Relaxed structures: P42/nmc HgI2(001) on I4/mmm Ca4P2O(001)

5 cells of HgI2(001) on 5 of Ca4P2O(001), with [1-20] along [2-10]; the film is strained by +1.8% and +1.8% in the plane and −2.4% along its normal. The learned potential PET-MAD placed the film on the substrate, for up to three pairs of terminations. DFT then relaxed up to 6 Å on each side of the interface, with the rest of the substrate held and the rest of the film rigid, and the same atoms of each slab alone.

The interface (60 Ca, 20 Hg, 40 I, 15 O and 30 P atoms), relaxed in r2SCAN+rVV10:
165
Lattice="4.4829 8.9659 0 -8.9659 4.4829 0 0 0 60.48" pbc="T T F"
Ca 0.003 0.005 7.887
Ca -4.48 4.488 7.887
Ca 0.002 4.488 7.887
Ca -4.48 8.971 7.887
Ca 0.003 8.971 7.887
P -2.247 2.239 8.336
P -6.73 6.722 8.336
P -2.247 6.722 8.336
P 2.236 6.722 8.336
P -2.247 11.205 8.336
Ca -0.003 2.241 10.4
Ca -6.727 4.482 10.397
O -4.484 4.481 10.356
Ca -2.244 4.482 10.397
O -0.001 4.481 10.356
Ca 2.239 4.482 10.397
Ca -4.486 6.724 10.4
Ca -0.003 6.724 10.4
O -4.484 8.964 10.356
Ca -2.244 8.965 10.397
O -0.001 8.964 10.356
Ca 2.239 8.965 10.397
O 4.482 8.964 10.356
Ca -4.486 11.207 10.4
Ca -0.003 11.207 10.4
P -2.241 2.241 12.457
P -6.724 6.724 12.457
P -2.241 6.724 12.457
P 2.241 6.724 12.457
P -2.241 11.207 12.457
Ca 0 0 13.016
Ca -4.483 4.483 13.016
Ca 0 4.483 13.016
Ca -4.483 8.966 13.016
Ca 0 8.966 13.016
Ca -2.241 2.241 15.319
Ca -6.724 6.724 15.319
Ca -2.241 6.724 15.319
Ca 2.241 6.724 15.319
Ca -2.241 11.207 15.319
P 0 0 15.879
P -4.483 4.483 15.879
P 0 4.483 15.879
P -4.483 8.966 15.879
P 0 8.966 15.879
Ca -4.483 2.241 17.92
O -2.241 2.241 17.92
Ca 0 2.241 17.92
Ca -6.724 4.483 17.92
Ca -2.241 4.483 17.92
Ca 2.241 4.483 17.92
O -6.724 6.724 17.92
Ca -4.483 6.724 17.92
O -2.241 6.724 17.92
Ca 0 6.724 17.92
O 2.241 6.724 17.92
Ca -2.242 8.966 17.92
Ca 2.241 8.966 17.92
Ca -4.483 11.207 17.92
O -2.241 11.207 17.92
P 0 0 19.961
P -4.483 4.483 19.961
P 0 4.483 19.961
P -4.483 8.966 19.961
P 0 8.966 19.961
Ca -2.241 2.241 20.52
Ca -6.724 6.724 20.52
Ca -2.241 6.724 20.52
Ca 2.241 6.724 20.52
Ca -2.241 11.207 20.52
Ca 0 0 22.823
Ca -4.483 4.483 22.823
Ca 0 4.483 22.823
Ca -4.483 8.966 22.823
Ca 0 8.966 22.823
P -2.241 2.241 23.383
P -6.724 6.724 23.383
P -2.241 6.724 23.383
P 2.241 6.724 23.383
P -2.241 11.207 23.383
O 0.003 4.485 25.257
O 0 0 25.425
Ca -4.391 2.244 25.409
Ca -0.025 2.262 25.442
Ca 2.227 4.463 25.391
Ca -6.733 4.559 25.401
Ca -4.504 6.732 25.39
Ca 0.029 6.702 25.448
Ca -2.242 8.915 25.447
O -4.488 8.959 25.352
Ca 2.258 8.951 25.373
Ca -4.535 11.192 25.419
O -4.477 4.486 25.453
Ca -2.211 4.499 25.463
O 0.016 8.96 25.492
P -2.203 11.234 27.287
P -2.236 2.246 27.443
P -6.754 6.715 27.429
P 2.263 6.68 27.438
P -2.291 6.751 27.446
Ca -0.088 0.093 28.03
Ca -4.416 4.573 27.99
Ca 0.247 8.921 28
Ca -4.741 8.834 28.133
Ca 0.218 4.425 28.308
I -2.781 10.965 29.754
I -0.954 6.986 30.238
I -1.215 0.895 30.883
I -6.427 8.818 30.919
I -4.208 4.482 31.084
Hg -5.634 6.562 32.411
Hg 0.633 7.164 32.482
Hg -4.28 12.598 32.498
Hg -3.559 10.11 32.957
Hg -2.722 2.869 33.84
I -0.306 10.229 33.934
I -0.597 4.363 34.026
I -3.376 7.572 34.038
I -7.219 5.327 34.33
I 2.465 7.053 34.535
I -1.422 1.151 36.956
I -4.112 4.737 36.956
I -0.525 7.427 36.956
I -6.801 8.324 36.956
I -3.215 11.014 36.956
Hg 0.372 2.502 38.683
Hg -5.904 3.399 38.683
Hg -2.317 6.088 38.683
Hg 1.269 8.778 38.683
Hg -5.007 9.675 38.683
I -0.986 4.284 40.41
I -7.262 5.18 40.41
I 2.6 6.974 40.41
I -3.676 7.87 40.41
I -0.089 10.56 40.41
I -1.422 1.157 43.086
I -4.112 4.744 43.086
I -0.526 7.434 43.086
I -6.802 8.33 43.086
I -3.216 11.02 43.086
Hg -2.777 2.952 44.814
Hg 0.809 5.642 44.814
Hg -5.467 6.538 44.814
Hg -1.88 9.228 44.814
Hg -4.57 12.815 44.814
I -0.969 4.28 46.541
I -7.245 5.177 46.541
I 2.617 6.97 46.541
I -3.659 7.866 46.541
I -0.073 10.556 46.541
I -1.429 1.136 49.155
I -4.118 4.723 49.155
I -0.532 7.412 49.155
I -6.808 8.309 49.155
I -3.222 10.999 49.155
Hg 0.368 2.479 50.881
Hg -5.908 3.376 50.881
Hg -2.321 6.066 50.881
Hg 1.265 8.755 50.881
Hg -5.011 9.652 50.881
I -0.99 4.265 52.608
I -7.266 5.162 52.608
I 2.597 6.955 52.608
I -3.679 7.851 52.608
I -0.093 10.541 52.608

The strained slab of P42/nmc HgI2(001) alone (20 Hg and 40 I atoms), relaxed in r2SCAN+rVV10:
60
Lattice="4.4829 8.9659 0 -8.9659 4.4829 0 0 0 35.84" pbc="T T F"
I -1.421 1.155 7.064
I -4.11 4.743 7.067
I -0.519 7.436 7.065
I -6.799 8.333 7.064
I -3.211 11.019 7.067
Hg -2.751 2.956 8.794
Hg 0.834 5.651 8.793
Hg -5.44 6.546 8.791
Hg -1.852 9.234 8.796
Hg -4.543 12.822 8.796
I -0.966 4.308 10.517
I -7.24 5.207 10.52
I 2.619 6.999 10.518
I -3.651 7.89 10.519
I -0.066 10.582 10.523
I -1.414 1.169 13.123
I -4.104 4.755 13.123
I -0.517 7.445 13.123
I -6.794 8.341 13.123
I -3.207 11.031 13.123
Hg 0.38 2.52 14.85
Hg -5.896 3.416 14.85
Hg -2.31 6.106 14.85
Hg 1.277 8.796 14.85
Hg -4.999 9.693 14.85
I -0.978 4.301 16.577
I -7.254 5.198 16.577
I 2.608 6.991 16.577
I -3.668 7.888 16.577
I -0.082 10.578 16.577
I -1.415 1.175 19.253
I -4.104 4.761 19.253
I -0.518 7.451 19.253
I -6.794 8.348 19.253
I -3.208 11.037 19.253
Hg -2.769 2.97 20.981
Hg 0.817 5.66 20.981
Hg -5.459 6.556 20.981
Hg -1.873 9.246 20.981
Hg -4.562 12.832 20.981
I -0.962 4.298 22.709
I -7.238 5.194 22.709
I 2.625 6.987 22.709
I -3.651 7.884 22.709
I -0.065 10.574 22.709
I -1.421 1.154 25.322
I -4.111 4.74 25.322
I -0.524 7.43 25.322
I -6.801 8.327 25.322
I -3.214 11.017 25.322
Hg 0.376 2.497 27.048
Hg -5.9 3.394 27.048
Hg -2.314 6.083 27.048
Hg 1.273 8.773 27.048
Hg -5.004 9.67 27.048
I -0.982 4.283 28.776
I -7.258 5.179 28.776
I 2.605 6.973 28.776
I -3.671 7.869 28.776
I -0.085 10.559 28.776
